Relaxed structures: P6222 NbSi2(10-10) on Pnma LaLuO3(100)

3 cells of NbSi2(10-10) on 2 of LaLuO3(100), with [1-21-3] along [010]; the film is strained by +2.6% and −1.1% in the plane and −0.2% along its normal. The learned potential PET-MAD placed the film on the substrate, for up to three pairs of terminations. DFT then relaxed up to 6 Å on each side of the interface, with the rest of the substrate held and the rest of the film rigid, and the same atoms of each slab alone.

The interface (28 La, 28 Lu, 27 Nb, 84 O and 54 Si atoms), relaxed in r2SCAN+rVV10:
221
Lattice="0 8.2952 0 -11.5556 0 0 0 0 46.08" pbc="T T F"
O -7.862 0.135 6.87
O -2.085 0.135 6.87
O -7.864 4.013 6.87
O -2.086 4.013 6.87
O -10.936 2.074 7.415
O -5.158 2.074 7.415
La -8.584 6.224 7.513
La -2.807 6.224 7.513
Lu -5.923 0.097 7.768
Lu -0.145 0.097 7.768
Lu -5.926 4.053 7.766
Lu -0.148 4.053 7.766
La -8.693 2.075 7.873
La -2.915 2.075 7.873
O -6.315 6.221 7.922
O -0.537 6.221 7.922
O -9.884 4.697 8.908
O -4.107 4.697 8.908
O -9.883 7.745 8.907
O -4.105 7.745 8.907
O -6.844 0.478 9.591
O -1.066 0.478 9.591
O -6.846 3.668 9.591
O -1.068 3.668 9.591
O -9.345 2.074 10.374
O -3.567 2.074 10.374
La -11.428 6.221 10.36
La -5.65 6.221 10.36
Lu -8.686 0.005 10.672
Lu -2.908 0.005 10.672
Lu -8.687 4.143 10.673
Lu -2.909 4.143 10.673
O -8.004 6.222 10.928
O -2.226 6.222 10.928
La -5.848 2.074 11.033
La -0.07 2.074 11.033
O -10.425 4.659 11.88
O -4.647 4.659 11.88
O -10.425 7.784 11.88
O -4.647 7.784 11.88
O -7.536 0.511 12.508
O -1.758 0.511 12.508
O -7.536 3.636 12.508
O -1.758 3.636 12.508
O -10.883 2.074 13.401
O -5.105 2.074 13.401
La -8.746 6.221 13.394
La -2.969 6.221 13.394
Lu -5.778 0 13.683
Lu 0 0 13.683
Lu -5.778 4.148 13.683
Lu 0 4.148 13.683
La -8.587 2.074 13.972
La -2.809 2.074 13.972
O -6.451 6.221 13.964
O -0.673 6.221 13.964
O -9.797 4.659 14.858
O -4.02 4.659 14.858
O -9.797 7.784 14.858
O -4.02 7.784 14.858
O -6.909 0.511 15.486
O -1.131 0.511 15.486
O -6.909 3.636 15.486
O -1.131 3.636 15.486
O -9.34 2.074 16.38
O -3.562 2.074 16.38
La -11.476 6.221 16.372
La -5.698 6.221 16.372
Lu -8.667 0 16.661
Lu -2.889 0 16.661
Lu -8.667 4.148 16.661
Lu -2.889 4.148 16.661
O -7.994 6.221 16.942
O -2.216 6.221 16.942
La -5.857 2.074 16.95
La -0.08 2.074 16.95
O -10.425 4.659 17.836
O -4.647 4.659 17.836
O -10.425 7.784 17.836
O -4.647 7.784 17.836
O -7.536 0.511 18.464
O -1.758 0.511 18.464
O -7.536 3.636 18.464
O -1.758 3.636 18.464
La -8.746 6.221 19.35
La -2.969 6.221 19.35
O -10.883 2.074 19.358
O -5.105 2.074 19.358
Lu -5.778 0 19.639
Lu 0 0 19.639
Lu -5.778 4.148 19.639
Lu 0 4.148 19.639
La -8.587 2.074 19.928
La -2.809 2.074 19.928
O -6.451 6.221 19.921
O -0.673 6.221 19.921
O -9.797 4.659 20.814
O -4.02 4.659 20.814
O -9.797 7.784 20.814
O -4.02 7.784 20.814
O -6.937 0.524 21.398
O -6.943 3.605 21.393
O -1.121 3.618 21.448
O -1.11 0.495 21.468
O -3.496 2.063 22.309
O -9.381 2.076 22.381
La -11.491 6.236 22.393
La -5.715 6.224 22.363
Lu -8.673 0.03 22.576
Lu -2.885 0.013 22.61
Lu -8.671 4.113 22.558
Lu -2.88 4.132 22.628
O -8.072 6.219 22.784
O -2.246 6.219 22.847
La -5.828 2.067 22.853
La -0.152 2.062 22.953
O -4.737 4.529 23.656
O -10.405 4.487 23.817
O -4.609 7.812 23.829
O -10.481 7.996 23.752
O -7.463 0.542 24.337
O -7.51 3.632 24.375
O -1.664 3.582 24.413
O -1.749 0.456 24.507
La -8.604 6.158 25.145
O -5.076 2.042 25.151
La -2.883 6.373 25.256
O -0.594 6.226 25.405
Lu -5.743 4.124 25.474
O -6.346 6.2 25.456
Lu -11.533 4.274 25.617
Lu -5.785 8.292 25.586
La -8.806 2.071 25.674
Lu -11.483 8.164 25.655
O -11.302 2.073 25.986
La -2.91 2.075 25.975
O -3.743 4.487 26.294
O -9.403 8.043 26.363
O -9.445 4.425 26.547
O -3.982 7.95 26.767
Nb -0.385 2.124 28.032
Nb -8.434 7.67 28.104
Si -7.27 1.765 28.199
Nb -4.224 4.778 28.181
Si -9.034 5.032 28.157
Si -4.013 7.453 28.436
Si -4.844 2.366 28.564
Si -0.233 4.557 28.626
Si -0.935 8.001 28.551
Si -6.255 6.32 29.054
Si -2.343 3.415 29.286
Si -10.25 0.681 29.368
Nb -6.626 3.778 29.893
Nb -2.163 6.041 29.863
Nb -5.964 0.473 29.988
Nb -2.79 0.949 29.991
Nb -9.844 3.234 29.951
Nb -10.516 6.452 29.957
Si -0.535 2.096 30.804
Si -4.394 4.869 30.844
Si -8.246 7.647 30.778
Si -7.877 1.862 31.31
Si -8.593 5.147 31.305
Si -0.896 7.894 31.345
Si -4.757 2.377 31.351
Si -0.166 4.579 31.356
Si -4.022 7.37 31.355
Nb -6.311 6.264 32.036
Nb -10.168 0.716 32.068
Nb -2.455 3.494 32.065
Si -9.862 3.292 32.643
Si -6.614 3.7 32.636
Si -2.174 6.057 32.645
Si -10.45 6.44 32.649
Si -6.027 0.537 32.657
Si -2.759 0.93 32.657
Si -0.531 2.109 33.377
Si -4.388 4.873 33.378
Si -8.239 7.638 33.361
Nb -7.915 1.878 34.085
Nb -4.712 2.339 34.085
Nb -0.211 4.643 34.085
Nb -8.564 5.104 34.085
Nb -4.063 7.408 34.085
Nb -0.86 7.869 34.085
Si -10.165 0.725 34.859
Si -2.462 3.49 34.859
Si -6.314 6.255 34.859
Si -5.958 0.445 35.476
Si -2.814 1.005 35.472
Si -9.81 3.21 35.476
Si -6.666 3.77 35.472
Si -2.107 5.975 35.476
Si -10.518 6.535 35.472
Nb -0.536 2.108 36.121
Nb -4.388 4.873 36.121
Nb -8.24 7.638 36.121
Si -7.938 1.942 36.731
Si -4.684 2.273 36.73
Si -0.234 4.707 36.731
Si -8.536 5.038 36.73
Si -4.086 7.472 36.731
Si -0.832 7.804 36.73
Si -10.165 0.723 37.542
Si -2.461 3.488 37.542
Si -6.313 6.253 37.542
Nb -6.013 0.516 38.176
Nb -2.752 0.93 38.175
Nb -9.865 3.281 38.176
Nb -6.603 3.695 38.175
Nb -2.161 6.047 38.176
Nb -10.455 6.46 38.175
Si -0.532 2.106 38.865
Si -4.384 4.871 38.865
Si -8.236 7.636 38.865
Si -8.157 1.76 39.246
Si -4.458 2.456 39.248
Si -0.453 4.525 39.246
Si -8.31 5.221 39.248
Si -4.305 7.29 39.246
Si -0.606 7.986 39.248

The strained slab of P6222 NbSi2(10-10) alone (27 Nb and 54 Si atoms), relaxed in r2SCAN+rVV10:
81
Lattice="0 8.2952 0 -11.5556 0 0 0 0 25.6" pbc="T T F"
Nb -0.562 2.087 7.243
Nb -4.414 4.852 7.244
Nb -8.266 7.618 7.243
Si -7.938 1.753 7.705
Si -4.737 2.421 7.705
Si -0.235 4.518 7.705
Si -8.589 5.187 7.705
Si -4.087 7.283 7.705
Si -0.885 7.952 7.706
Si -10.191 0.705 8.32
Si -2.487 3.47 8.32
Si -6.339 6.235 8.32
Nb -6.008 0.461 9.037
Nb -2.816 0.949 9.037
Nb -9.86 3.226 9.037
Nb -6.668 3.714 9.037
Nb -2.157 5.991 9.037
Nb -10.52 6.479 9.037
Si -0.561 2.088 9.869
Si -4.413 4.853 9.869
Si -8.265 7.618 9.869
Si -7.901 1.82 10.434
Si -4.777 2.355 10.434
Si -0.197 4.585 10.434
Si -8.629 5.12 10.434
Si -4.049 7.35 10.434
Si -0.925 7.885 10.434
Nb -10.191 0.705 11.145
Nb -2.487 3.471 11.145
Nb -6.339 6.236 11.145
Si -2.785 0.902 11.75
Si -6.637 3.667 11.75
Si -10.488 6.432 11.75
Si -6.043 0.509 11.75
Si -9.895 3.274 11.75
Si -2.191 6.039 11.75
Si -0.561 2.089 12.465
Si -4.413 4.854 12.465
Si -8.265 7.619 12.466
Nb -7.941 1.859 13.178
Nb -4.739 2.32 13.178
Nb -0.238 4.624 13.178
Nb -8.591 5.085 13.178
Nb -4.09 7.389 13.178
Nb -0.887 7.85 13.178
Si -10.192 0.706 13.952
Si -2.488 3.471 13.952
Si -6.34 6.236 13.952
Si -5.985 0.425 14.569
Si -2.841 0.986 14.565
Si -9.837 3.191 14.569
Si -6.692 3.751 14.565
Si -2.133 5.956 14.569
Si -10.544 6.516 14.565
Nb -0.562 2.089 15.214
Nb -4.414 4.854 15.214
Nb -8.266 7.619 15.214
Si -7.965 1.923 15.824
Si -4.71 2.254 15.823
Si -0.261 4.688 15.824
Si -8.562 5.019 15.823
Si -4.113 7.453 15.824
Si -0.858 7.784 15.823
Si -10.191 0.704 16.635
Si -2.487 3.469 16.635
Si -6.339 6.234 16.635
Nb -6.039 0.497 17.269
Nb -2.778 0.91 17.268
Nb -9.891 3.262 17.269
Nb -6.63 3.676 17.268
Nb -2.188 6.027 17.269
Nb -10.482 6.441 17.268
Si -0.559 2.087 17.958
Si -4.41 4.852 17.958
Si -8.262 7.617 17.958
Si -8.183 1.741 18.34
Si -4.484 2.437 18.341
Si -0.479 4.506 18.34
Si -8.336 5.202 18.341
Si -4.331 7.271 18.34
Si -0.632 7.967 18.341

The interface (28 La, 28 Lu, 27 Nb, 84 O and 54 Si atoms), relaxed in r2SCAN+rVV10:
221
Lattice="0 8.2952 0 -11.5556 0 0 0 0 46.08" pbc="T T F"
O -7.862 0.135 6.797
O -2.085 0.135 6.797
O -7.864 4.013 6.797
O -2.086 4.013 6.797
O -10.936 2.074 7.342
O -5.158 2.074 7.342
La -8.584 6.224 7.44
La -2.807 6.224 7.44
Lu -5.923 0.097 7.695
Lu -0.145 0.097 7.695
Lu -5.926 4.053 7.693
Lu -0.148 4.053 7.693
La -8.693 2.075 7.8
La -2.915 2.075 7.8
O -6.315 6.221 7.849
O -0.537 6.221 7.849
O -9.884 4.697 8.835
O -4.107 4.697 8.835
O -9.883 7.745 8.834
O -4.105 7.745 8.834
O -6.844 0.478 9.519
O -1.066 0.478 9.519
O -6.846 3.668 9.518
O -1.068 3.668 9.518
O -9.345 2.074 10.302
O -3.567 2.074 10.302
La -11.428 6.221 10.287
La -5.65 6.221 10.287
Lu -8.686 0.005 10.599
Lu -2.908 0.005 10.599
Lu -8.687 4.143 10.6
Lu -2.909 4.143 10.6
O -8.004 6.222 10.855
O -2.226 6.222 10.855
La -5.848 2.074 10.96
La -0.07 2.074 10.96
O -10.425 4.659 11.807
O -4.647 4.659 11.807
O -10.425 7.784 11.807
O -4.647 7.784 11.807
O -7.536 0.511 12.435
O -1.758 0.511 12.435
O -7.536 3.636 12.435
O -1.758 3.636 12.435
O -10.883 2.074 13.329
O -5.105 2.074 13.329
La -8.746 6.221 13.321
La -2.969 6.221 13.321
Lu -5.778 0 13.61
Lu 0 0 13.61
Lu -5.778 4.148 13.61
Lu 0 4.148 13.61
La -8.587 2.074 13.899
La -2.809 2.074 13.899
O -6.451 6.221 13.892
O -0.673 6.221 13.892
O -9.797 4.659 14.785
O -4.02 4.659 14.785
O -9.797 7.784 14.785
O -4.02 7.784 14.785
O -6.909 0.511 15.413
O -1.131 0.511 15.413
O -6.909 3.636 15.413
O -1.131 3.636 15.413
O -9.34 2.074 16.307
O -3.562 2.074 16.307
La -11.476 6.221 16.299
La -5.698 6.221 16.299
Lu -8.667 0 16.588
Lu -2.889 0 16.588
Lu -8.667 4.148 16.588
Lu -2.889 4.148 16.588
La -5.857 2.074 16.877
La -0.08 2.074 16.877
O -7.994 6.221 16.87
O -2.216 6.221 16.87
O -10.425 4.659 17.763
O -4.647 4.659 17.763
O -10.425 7.784 17.763
O -4.647 7.784 17.763
O -7.536 0.511 18.391
O -1.758 0.511 18.391
O -7.536 3.636 18.391
O -1.758 3.636 18.391
O -10.883 2.074 19.285
O -5.105 2.074 19.285
La -8.746 6.221 19.277
La -2.969 6.221 19.277
Lu -5.778 0 19.566
Lu 0 0 19.566
Lu -5.778 4.148 19.566
Lu 0 4.148 19.566
O -6.451 6.221 19.848
O -0.673 6.221 19.848
La -8.587 2.074 19.855
La -2.809 2.074 19.855
O -9.797 4.659 20.741
O -4.02 4.659 20.741
O -9.797 7.784 20.741
O -4.02 7.784 20.741
O -6.946 0.528 21.323
O -6.959 3.613 21.312
O -1.106 0.48 21.378
O -1.122 3.673 21.381
O -9.416 2.053 22.197
La -11.419 6.22 22.255
O -3.397 2.076 22.422
La -5.786 6.2 22.357
Lu -8.693 0.027 22.499
Lu -8.706 4.077 22.498
Lu -2.844 8.27 22.543
Lu -2.857 4.2 22.561
O -8.128 6.197 22.646
La -5.839 2.093 22.785
La -0.105 2.078 22.853
O -2.167 6.231 22.965
O -4.717 4.442 23.598
O -10.43 4.658 23.801
O -10.437 7.78 23.769
O -4.535 7.776 23.759
O -7.432 0.445 24.192
O -7.496 3.521 24.153
O -1.653 0.44 24.459
O -1.604 3.79 24.481
La -8.746 6.159 25.003
O -6.451 6.199 25.041
O -10.648 2.071 25.087
O -5.396 2.058 25.193
La -2.745 6.393 25.344
Lu -5.883 4.212 25.374
Lu -5.763 8.163 25.42
La -3.029 2.226 25.579
Lu -11.411 0.165 25.663
Lu -11.336 4.005 25.709
La -8.397 1.919 25.762
O -0.4 6.269 26.129
O -9.107 4.199 26.327
O -4.039 4.659 26.32
O -9.284 7.961 26.374
O -3.904 0.05 26.487
Si -0.973 2.003 27.841
Si -8.32 4.002 27.903
Si -0.354 6.489 27.936
Si -4.611 4.758 27.987
Si -8.871 7.552 28.006
Si -4.23 0.722 28.065
Si -6.591 0.142 28.482
Si -10.39 2.861 28.713
Si -2.498 5.593 28.76
Nb -6.117 2.693 29.105
Nb -6.861 5.848 29.145
Nb -10.761 0.32 29.314
Nb -3.014 3.021 29.281
Nb -10.006 5.42 29.324
Nb -2.209 8.177 29.326
Si -8.44 1.473 29.942
Si -4.538 7.013 29.877
Si -0.728 4.22 30.033
Si -8.041 3.965 30.619
Si -4.944 4.519 30.639
Si -4.176 1.197 30.696
Si -1.076 1.779 30.656
Si -0.339 6.721 30.705
Si -8.818 7.286 30.688
Nb -6.501 0.096 31.233
Nb -10.34 2.873 31.365
Nb -2.647 5.625 31.363
Si -6.197 2.658 31.89
Si -6.789 5.837 31.898
Si -10.637 0.311 31.968
Si -2.933 3.066 31.953
Si -10.056 5.421 31.976
Si -2.348 8.186 31.961
Si -8.4 1.475 32.62
Si -4.585 7.017 32.618
Si -0.718 4.242 32.653
Nb -4.243 1.249 33.373
Nb -1.041 1.71 33.373
Nb -8.095 4.014 33.373
Nb -4.893 4.475 33.373
Nb -0.392 6.779 33.373
Nb -8.744 7.24 33.373
Si -6.494 0.097 34.131
Si -10.345 2.862 34.131
Si -2.642 5.627 34.131
Si -10.719 0.361 34.783
Si -6.119 2.595 34.788
Si -3.016 3.127 34.783
Si -9.97 5.36 34.788
Si -6.867 5.892 34.783
Si -2.267 8.125 34.788
Nb -8.42 1.48 35.411
Nb -0.716 4.245 35.411
Nb -4.568 7.01 35.411
Si -4.273 1.267 36.106
Si -1.006 1.687 36.099
Si -8.125 4.032 36.106
Si -4.858 4.452 36.099
Si -0.421 6.798 36.106
Si -8.71 7.217 36.099
Si -6.495 0.096 36.694
Si -10.347 2.861 36.694
Si -2.643 5.626 36.694
Nb -10.669 0.347 37.475
Nb -6.167 2.613 37.479
Nb -2.965 3.112 37.475
Nb -10.018 5.378 37.479
Nb -6.817 5.877 37.475
Nb -2.315 8.143 37.479
Si -8.419 1.476 38.264
Si -0.715 4.241 38.264
Si -4.567 7.006 38.264
Si -4.304 1.256 38.846
Si -0.973 1.705 38.842
Si -8.156 4.021 38.846
Si -4.825 4.47 38.842
Si -0.452 6.786 38.846
Si -8.677 7.236 38.842
Nb -6.492 0.098 39.315
Nb -10.344 2.863 39.315
Nb -2.64 5.628 39.315

The strained slab of P6222 NbSi2(10-10) alone (27 Nb and 54 Si atoms), relaxed in r2SCAN+rVV10:
81
Lattice="0 8.2952 0 -11.5556 0 0 0 0 25.6" pbc="T T F"
Si -4.268 0.962 7.191
Si -0.984 1.956 7.191
Si -8.12 3.727 7.191
Si -4.835 4.721 7.191
Si -0.416 6.492 7.191
Si -8.687 7.486 7.192
Si -6.478 0.076 7.697
Si -10.329 2.841 7.697
Si -2.626 5.606 7.697
Nb -10.7 0.315 8.292
Nb -6.108 2.602 8.292
Nb -2.997 3.08 8.292
Nb -9.959 5.367 8.292
Nb -6.849 5.845 8.292
Nb -2.256 8.132 8.292
Si -8.404 1.458 9.008
Si -0.7 4.223 9.008
Si -4.552 6.989 9.008
Si -4.174 1.192 9.724
Si -1.079 1.724 9.724
Si -8.026 3.957 9.724
Si -4.931 4.489 9.724
Si -0.322 6.722 9.724
Si -8.782 7.254 9.724
Nb -6.478 0.075 10.395
Nb -10.33 2.841 10.395
Nb -2.626 5.606 10.395
Si -10.614 0.291 11.005
Si -6.194 2.624 11.006
Si -2.91 3.056 11.005
Si -10.046 5.389 11.006
Si -6.762 5.822 11.005
Si -2.342 8.154 11.006
Si -8.404 1.458 11.694
Si -0.7 4.223 11.694
Si -4.552 6.988 11.694
Nb -4.227 1.227 12.421
Nb -1.024 1.688 12.421
Nb -8.079 3.992 12.421
Nb -4.876 4.453 12.421
Nb -0.375 6.757 12.421
Nb -8.728 7.218 12.421
Si -6.478 0.075 13.179
Si -10.329 2.84 13.179
Si -2.626 5.605 13.179
Si -10.703 0.339 13.831
Si -6.102 2.573 13.836
Si -2.999 3.104 13.831
Si -9.954 5.338 13.836
Si -6.851 5.87 13.831
Si -2.251 8.103 13.836
Nb -8.404 1.457 14.459
Nb -0.7 4.222 14.459
Nb -4.552 6.988 14.459
Si -0.99 1.665 15.147
Si -4.842 4.43 15.147
Si -8.694 7.195 15.147
Si -4.257 1.245 15.155
Si -8.109 4.01 15.155
Si -0.405 6.775 15.155
Si -6.479 0.074 15.743
Si -10.331 2.839 15.743
Si -2.627 5.604 15.743
Nb -10.653 0.325 16.523
Nb -6.15 2.59 16.527
Nb -2.949 3.09 16.523
Nb -10.002 5.356 16.527
Nb -6.801 5.855 16.523
Nb -2.299 8.12 16.527
Si -8.402 1.454 17.312
Si -0.699 4.219 17.312
Si -4.551 6.984 17.312
Si -4.288 1.233 17.894
Si -0.957 1.683 17.89
Si -8.14 3.998 17.894
Si -4.809 4.448 17.89
Si -0.436 6.764 17.894
Si -8.661 7.213 17.89
Nb -6.476 0.076 18.363
Nb -10.328 2.841 18.363
Nb -2.624 5.606 18.363

The interface (28 La, 28 Lu, 27 Nb, 84 O and 54 Si atoms), relaxed in r2SCAN+rVV10:
221
Lattice="0 8.2952 0 -11.5556 0 0 0 0 46.08" pbc="T T F"
O -7.862 0.135 6.741
O -2.085 0.135 6.741
O -7.864 4.013 6.742
O -2.086 4.013 6.742
O -10.936 2.074 7.287
O -5.158 2.074 7.287
La -8.584 6.224 7.385
La -2.807 6.224 7.385
Lu -5.923 0.097 7.639
Lu -0.145 0.097 7.639
Lu -5.926 4.053 7.638
Lu -0.148 4.053 7.638
La -8.693 2.075 7.745
La -2.915 2.075 7.745
O -6.315 6.221 7.794
O -0.537 6.221 7.794
O -9.884 4.697 8.78
O -4.107 4.697 8.78
O -9.883 7.745 8.779
O -4.105 7.745 8.779
O -6.844 0.478 9.463
O -1.066 0.478 9.463
O -6.846 3.668 9.463
O -1.068 3.668 9.463
O -9.345 2.074 10.246
O -3.567 2.074 10.246
La -11.428 6.221 10.232
La -5.65 6.221 10.232
Lu -8.686 0.005 10.544
Lu -2.908 0.005 10.544
Lu -8.687 4.143 10.545
Lu -2.909 4.143 10.545
O -8.004 6.222 10.8
O -2.226 6.222 10.8
La -5.848 2.074 10.904
La -0.07 2.074 10.904
O -10.425 4.659 11.752
O -4.647 4.659 11.752
O -10.425 7.784 11.752
O -4.647 7.784 11.752
O -7.536 0.511 12.38
O -1.758 0.511 12.38
O -7.536 3.636 12.38
O -1.758 3.636 12.38
O -10.883 2.074 13.273
O -5.105 2.074 13.273
La -8.746 6.221 13.266
La -2.969 6.221 13.266
Lu -5.778 0 13.555
Lu 0 0 13.555
Lu -5.778 4.148 13.555
Lu 0 4.148 13.555
La -8.587 2.074 13.844
La -2.809 2.074 13.844
O -6.451 6.221 13.836
O -0.673 6.221 13.836
O -9.797 4.659 14.73
O -4.02 4.659 14.73
O -9.797 7.784 14.73
O -4.02 7.784 14.73
O -6.909 0.511 15.358
O -1.131 0.511 15.358
O -6.909 3.636 15.358
O -1.131 3.636 15.358
La -11.476 6.221 16.244
La -5.698 6.221 16.244
O -9.34 2.074 16.251
O -3.562 2.074 16.251
Lu -8.667 0 16.533
Lu -2.889 0 16.533
Lu -8.667 4.148 16.533
Lu -2.889 4.148 16.533
La -5.857 2.074 16.822
La -0.08 2.074 16.822
O -7.994 6.221 16.814
O -2.216 6.221 16.814
O -10.425 4.659 17.708
O -4.647 4.659 17.708
O -10.425 7.784 17.708
O -4.647 7.784 17.708
O -7.536 0.511 18.336
O -1.758 0.511 18.336
O -7.536 3.636 18.336
O -1.758 3.636 18.336
O -10.883 2.074 19.229
O -5.105 2.074 19.229
La -8.746 6.221 19.222
La -2.969 6.221 19.222
Lu -5.778 0 19.511
Lu 0 0 19.511
Lu -5.778 4.148 19.511
Lu 0 4.148 19.511
La -8.587 2.074 19.8
La -2.809 2.074 19.8
O -6.451 6.221 19.792
O -0.673 6.221 19.792
O -9.797 4.659 20.686
O -4.02 4.659 20.686
O -9.797 7.784 20.686
O -4.02 7.784 20.686
O -6.937 0.517 21.291
O -1.125 0.528 21.279
O -6.938 3.638 21.301
O -1.117 3.68 21.294
O -9.352 2.071 22.189
La -11.412 6.19 22.196
O -3.424 2.081 22.348
La -5.774 6.213 22.338
Lu -2.848 8.259 22.417
Lu -8.683 4.116 22.487
Lu -2.836 4.213 22.478
Lu -8.688 8.292 22.479
La -5.848 2.086 22.73
La -0.083 2.107 22.749
O -8.113 6.205 22.67
O -2.175 6.241 22.848
O -4.644 4.446 23.574
O -4.587 7.957 23.618
O -10.477 7.784 23.659
O -10.409 4.677 23.791
O -7.523 0.508 24.207
O -1.729 0.384 24.334
O -7.548 3.682 24.287
O -1.588 3.684 24.281
O -6.296 6.223 24.872
O -10.845 2.048 25.003
O -5.426 2.107 25.15
La -8.623 6.03 25.164
La -3.095 2.098 25.26
La -2.841 6.482 25.268
Lu -11.483 0.01 25.427
Lu -5.733 4.242 25.374
Lu -5.794 8.222 25.354
Lu -11.459 4.086 25.621
La -8.595 1.979 25.697
O -0.587 6.258 26.058
O -3.799 4.587 26.339
O -3.933 0.041 26.433
O -9.594 7.803 26.414
O -9.397 4.218 26.486
Si -2.832 4.549 27.759
Si -6.608 5.403 27.913
Si -10.995 2.096 27.998
Si -2.049 2.225 27.975
Si -10.259 8.018 27.957
Si -6.851 8.067 28.01
Nb -4.412 0.776 28.364
Nb -8.649 3.793 28.448
Nb -0.814 6.343 28.379
Si -8.688 1.229 29.132
Si -4.263 3.263 29.286
Si -4.991 6.729 29.286
Si -0.967 3.95 29.371
Si -8.209 6.161 29.436
Si -0.524 0.499 29.461
Si -6.516 2.34 29.573
Si -2.69 7.731 29.723
Si -10.442 5.097 29.786
Nb -3.019 5.252 30.537
Nb -2.336 2.02 30.592
Nb -10.669 2.523 30.586
Nb -6.191 4.8 30.551
Nb -10.018 7.594 30.586
Nb -6.846 8.115 30.59
Si -4.587 0.913 31.314
Si -8.445 3.67 31.32
Si -0.749 6.407 31.321
Si -0.365 0.651 32.022
Si -8.793 1.157 31.99
Si -4.241 3.405 31.988
Si -1.117 3.916 32.004
Si -8.061 6.176 32.024
Si -4.961 6.687 31.99
Nb -6.516 2.285 32.617
Nb -10.373 5.051 32.623
Nb -2.667 7.807 32.6
Si -2.382 2.079 33.308
Si -10.648 2.486 33.304
Si -6.234 4.845 33.308
Si -2.944 5.251 33.304
Si -10.086 7.61 33.308
Si -6.796 8.016 33.304
Si -4.592 0.9 33.97
Si -8.444 3.665 33.97
Si -0.74 6.43 33.97
Nb -0.413 0.671 34.7
Nb -8.767 1.131 34.7
Nb -4.265 3.436 34.7
Nb -1.063 3.896 34.7
Nb -8.117 6.201 34.7
Nb -4.915 6.661 34.7
Si -6.516 2.28 35.484
Si -10.368 5.045 35.484
Si -2.664 7.81 35.484
Si -2.281 2.03 36.129
Si -10.747 2.533 36.125
Si -6.133 4.795 36.129
Si -3.043 5.298 36.125
Si -9.985 7.56 36.129
Si -6.895 8.063 36.125
Nb -4.588 0.901 36.719
Nb -8.44 3.666 36.719
Nb -0.737 6.431 36.719
Si -0.485 0.673 37.508
Si -8.691 1.119 37.502
Si -4.337 3.438 37.508
Si -0.987 3.884 37.502
Si -8.188 6.203 37.508
Si -4.839 6.649 37.502
Si -6.513 2.281 38.089
Si -10.365 5.046 38.089
Si -2.662 7.811 38.089
Nb -2.389 2.078 38.755
Nb -10.635 2.482 38.751
Nb -6.241 4.843 38.755
Nb -2.932 5.247 38.751
Nb -10.093 7.608 38.755
Nb -6.783 8.012 38.751
Si -4.58 0.885 39.429
Si -8.432 3.65 39.429
Si -0.729 6.415 39.429

The strained slab of P6222 NbSi2(10-10) alone (27 Nb and 54 Si atoms), relaxed in r2SCAN+rVV10:
81
Lattice="0 8.2952 0 -11.5556 0 0 0 0 25.6" pbc="T T F"
Si -10.173 2.107 6.864
Si -2.816 2.526 6.9
Si -2.468 4.871 6.864
Si -6.668 5.291 6.9
Si -6.32 7.636 6.864
Si -10.521 8.057 6.899
Nb -4.55 0.893 7.817
Nb -8.402 3.658 7.817
Nb -0.698 6.423 7.818
Si -0.475 0.607 8.542
Si -8.678 1.145 8.481
Si -4.327 3.372 8.541
Si -0.973 3.909 8.481
Si -8.178 6.137 8.541
Si -4.826 6.675 8.481
Si -6.495 2.264 8.987
Si -10.347 5.029 8.987
Si -2.643 7.794 8.987
Nb -2.33 2.036 9.74
Nb -10.649 2.502 9.729
Nb -6.182 4.801 9.74
Nb -2.945 5.266 9.729
Nb -10.034 7.566 9.74
Nb -6.797 8.032 9.729
Si -4.564 0.881 10.535
Si -8.416 3.646 10.535
Si -0.712 6.411 10.535
Si -0.345 0.634 11.185
Si -8.777 1.133 11.173
Si -4.197 3.4 11.185
Si -1.073 3.898 11.173
Si -8.049 6.165 11.185
Si -4.925 6.663 11.173
Nb -6.489 2.265 11.8
Nb -10.341 5.03 11.8
Nb -2.637 7.795 11.8
Si -2.354 2.063 12.486
Si -10.62 2.469 12.482
Si -6.206 4.828 12.486
Si -2.916 5.234 12.482
Si -10.058 7.593 12.486
Si -6.768 7.999 12.482
Si -4.564 0.883 13.148
Si -8.416 3.648 13.148
Si -0.713 6.413 13.148
Nb -0.386 0.654 13.878
Nb -8.739 1.114 13.878
Nb -4.238 3.42 13.878
Nb -1.036 3.879 13.878
Nb -8.089 6.185 13.878
Nb -4.887 6.644 13.878
Si -6.488 2.263 14.662
Si -10.34 5.028 14.662
Si -2.636 7.793 14.662
Si -2.254 2.013 15.307
Si -10.719 2.516 15.303
Si -6.106 4.778 15.307
Si -3.015 5.281 15.303
Si -9.957 7.543 15.307
Si -6.867 8.046 15.303
Nb -4.561 0.884 15.897
Nb -8.412 3.649 15.897
Nb -0.709 6.414 15.897
Si -0.457 0.656 16.686
Si -8.663 1.102 16.68
Si -4.309 3.421 16.686
Si -0.959 3.867 16.68
Si -8.161 6.186 16.686
Si -4.811 6.632 16.68
Si -6.486 2.264 17.267
Si -10.338 5.029 17.267
Si -2.634 7.795 17.267
Nb -2.361 2.061 17.932
Nb -10.607 2.465 17.929
Nb -6.213 4.827 17.932
Nb -2.904 5.23 17.929
Nb -10.065 7.591 17.932
Nb -6.756 7.995 17.929
Si -4.553 0.868 18.607
Si -8.404 3.633 18.607
Si -0.701 6.398 18.607
